Relaxed structures from a DFT study of a single Cu adatom on Rh(111) with a quarter monolayer of Cl

They can include metastable forms and reference structures, such as a clean host or a free molecule. Learned potentials proposed many of the starting structures, and made any amorphous part.

A clean slab (Cl4Rh64, net moment 4.3 μB), relaxed in r2SCAN+rVV10 with the first 32 atoms held:
68
Lattice="10.7147 0 0 5.3573 9.2792 0 0 0 23.6" pbc="T T F"
Rh 1.339 0.773 2
Rh 4.018 0.773 2
Rh 6.696 0.773 2
Rh 9.375 0.773 2
Rh 2.678 3.093 2
Rh 5.357 3.093 2
Rh 8.036 3.093 2
Rh 10.714 3.093 2
Rh 4.018 5.413 2
Rh 6.696 5.413 2
Rh 9.375 5.413 2
Rh 12.054 5.413 2
Rh 5.357 7.733 2
Rh 8.036 7.733 2
Rh 10.714 7.733 2
Rh 13.393 7.733 2
Rh 2.678 1.546 4.187
Rh 5.357 1.546 4.187
Rh 8.036 1.546 4.187
Rh 10.714 1.546 4.187
Rh 4.018 3.866 4.187
Rh 6.696 3.866 4.187
Rh 9.375 3.866 4.187
Rh 12.054 3.866 4.187
Rh 5.357 6.186 4.187
Rh 8.036 6.186 4.187
Rh 10.714 6.186 4.187
Rh 13.393 6.186 4.187
Rh 6.696 8.506 4.187
Rh 9.375 8.506 4.187
Rh 12.054 8.506 4.187
Rh 14.732 8.506 4.187
Rh 4.02 2.321 6.328
Rh 6.694 2.321 6.328
Rh 9.377 2.321 6.328
Rh 12.051 2.321 6.328
Rh 5.357 4.637 6.328
Rh 10.714 4.637 6.328
Rh 6.698 6.961 6.328
Rh 9.373 6.961 6.328
Rh 12.056 6.961 6.328
Rh 14.73 6.961 6.328
Rh 8.036 9.277 6.328
Rh 13.393 9.277 6.328
Rh -0.001 0 6.415
Rh 5.357 0 6.415
Rh 2.678 4.64 6.415
Rh 8.036 4.64 6.415
Rh 1.318 0.761 8.523
Rh 4.038 0.761 8.523
Rh 6.676 0.761 8.523
Rh 9.395 0.761 8.523
Rh 2.678 3.117 8.523
Rh 5.357 3.093 8.476
Rh 8.036 3.117 8.523
Rh 10.714 3.093 8.476
Rh 3.997 5.401 8.523
Rh 6.717 5.401 8.523
Rh 9.354 5.401 8.523
Rh 12.074 5.401 8.523
Rh 8.036 7.733 8.476
Rh 13.393 7.733 8.476
Rh 5.357 7.756 8.523
Rh 10.714 7.756 8.523
Cl 2.678 1.546 10.385
Cl 8.036 1.546 10.385
Cl 5.357 6.186 10.385
Cl 10.714 6.186 10.385

A clean slab (Cl4Rh64), relaxed in PBEsol with the first 32 atoms held:
68
Lattice="10.692 0 0 5.346 9.2596 0 0 0 23.5502" pbc="T T F"
Rh 1.336 0.772 1.996
Rh 4.009 0.772 1.996
Rh 6.682 0.772 1.996
Rh 9.355 0.772 1.996
Rh 2.672 3.087 1.996
Rh 5.346 3.087 1.996
Rh 8.019 3.087 1.996
Rh 10.692 3.087 1.996
Rh 4.009 5.401 1.996
Rh 6.682 5.401 1.996
Rh 9.355 5.401 1.996
Rh 12.028 5.401 1.996
Rh 5.346 7.716 1.996
Rh 8.019 7.716 1.996
Rh 10.692 7.716 1.996
Rh 13.365 7.716 1.996
Rh 2.673 1.543 4.178
Rh 5.346 1.543 4.178
Rh 8.019 1.543 4.178
Rh 10.692 1.543 4.178
Rh 4.009 3.858 4.178
Rh 6.682 3.858 4.178
Rh 9.355 3.858 4.178
Rh 12.028 3.858 4.178
Rh 5.346 6.173 4.178
Rh 8.019 6.173 4.178
Rh 10.692 6.173 4.178
Rh 13.365 6.173 4.178
Rh 6.682 8.488 4.178
Rh 9.355 8.488 4.178
Rh 12.028 8.488 4.178
Rh 14.701 8.488 4.178
Rh 4.01 2.316 6.315
Rh 6.681 2.316 6.315
Rh 9.356 2.316 6.315
Rh 12.027 2.316 6.315
Rh 5.346 4.628 6.315
Rh 10.692 4.628 6.315
Rh 6.683 6.945 6.315
Rh 9.354 6.945 6.315
Rh 12.029 6.945 6.315
Rh 14.7 6.945 6.315
Rh 8.019 9.258 6.315
Rh 13.365 9.258 6.315
Rh -0.001 0 6.383
Rh 5.346 0 6.383
Rh 2.673 4.63 6.383
Rh 8.019 4.63 6.383
Rh 1.314 0.759 8.501
Rh 4.031 0.759 8.501
Rh 6.66 0.759 8.501
Rh 9.377 0.759 8.501
Rh 2.673 3.112 8.501
Rh 5.346 3.087 8.453
Rh 8.019 3.112 8.501
Rh 10.692 3.087 8.453
Rh 3.987 5.389 8.501
Rh 6.704 5.389 8.501
Rh 9.333 5.389 8.501
Rh 12.05 5.389 8.501
Rh 5.346 7.742 8.501
Rh 8.019 7.716 8.453
Rh 10.692 7.742 8.501
Rh 13.365 7.716 8.453
Cl 2.673 1.543 10.307
Cl 8.019 1.543 10.307
Cl 5.346 6.173 10.307
Cl 10.692 6.173 10.307

A clean slab (Cl4Rh64), relaxed in RPBE with the first 32 atoms held:
68
Lattice="10.9002 0 0 5.4501 9.4399 0 0 0 24.0087" pbc="T T F"
Rh 1.362 0.787 2.035
Rh 4.087 0.787 2.035
Rh 6.812 0.787 2.035
Rh 9.537 0.787 2.035
Rh 2.725 3.147 2.035
Rh 5.45 3.147 2.035
Rh 8.175 3.147 2.035
Rh 10.9 3.147 2.035
Rh 4.087 5.506 2.035
Rh 6.812 5.506 2.035
Rh 9.537 5.506 2.035
Rh 12.262 5.506 2.035
Rh 5.45 7.867 2.035
Rh 8.175 7.867 2.035
Rh 10.9 7.867 2.035
Rh 13.625 7.867 2.035
Rh 2.725 1.573 4.26
Rh 5.45 1.573 4.26
Rh 8.175 1.573 4.26
Rh 10.9 1.573 4.26
Rh 4.087 3.933 4.26
Rh 6.812 3.933 4.26
Rh 9.537 3.933 4.26
Rh 12.262 3.933 4.26
Rh 5.45 6.293 4.26
Rh 8.175 6.293 4.26
Rh 10.9 6.293 4.26
Rh 13.625 6.293 4.26
Rh 6.812 8.653 4.26
Rh 9.537 8.653 4.26
Rh 12.262 8.653 4.26
Rh 14.987 8.653 4.26
Rh 4.088 2.361 6.431
Rh 6.811 2.361 6.431
Rh 9.538 2.361 6.431
Rh 12.261 2.361 6.431
Rh 5.45 4.719 6.431
Rh 10.9 4.719 6.431
Rh 6.813 7.08 6.431
Rh 9.536 7.08 6.431
Rh 12.263 7.08 6.431
Rh 14.986 7.08 6.431
Rh 8.175 9.439 6.431
Rh 13.625 9.439 6.431
Rh 0 0 6.516
Rh 5.45 0 6.516
Rh 2.725 4.72 6.516
Rh 8.175 4.72 6.516
Rh 5.45 3.147 8.604
Rh 10.9 3.147 8.604
Rh 8.175 7.867 8.604
Rh 13.625 7.867 8.604
Rh 1.341 0.775 8.661
Rh 4.108 0.775 8.661
Rh 6.791 0.775 8.661
Rh 9.558 0.775 8.661
Rh 2.725 3.171 8.661
Rh 8.175 3.171 8.661
Rh 4.066 5.495 8.661
Rh 6.833 5.495 8.661
Rh 9.516 5.495 8.661
Rh 12.283 5.495 8.661
Rh 5.45 7.891 8.661
Rh 10.9 7.891 8.661
Cl 2.725 1.573 10.555
Cl 8.175 1.573 10.555
Cl 5.45 6.293 10.555
Cl 10.9 6.293 10.555
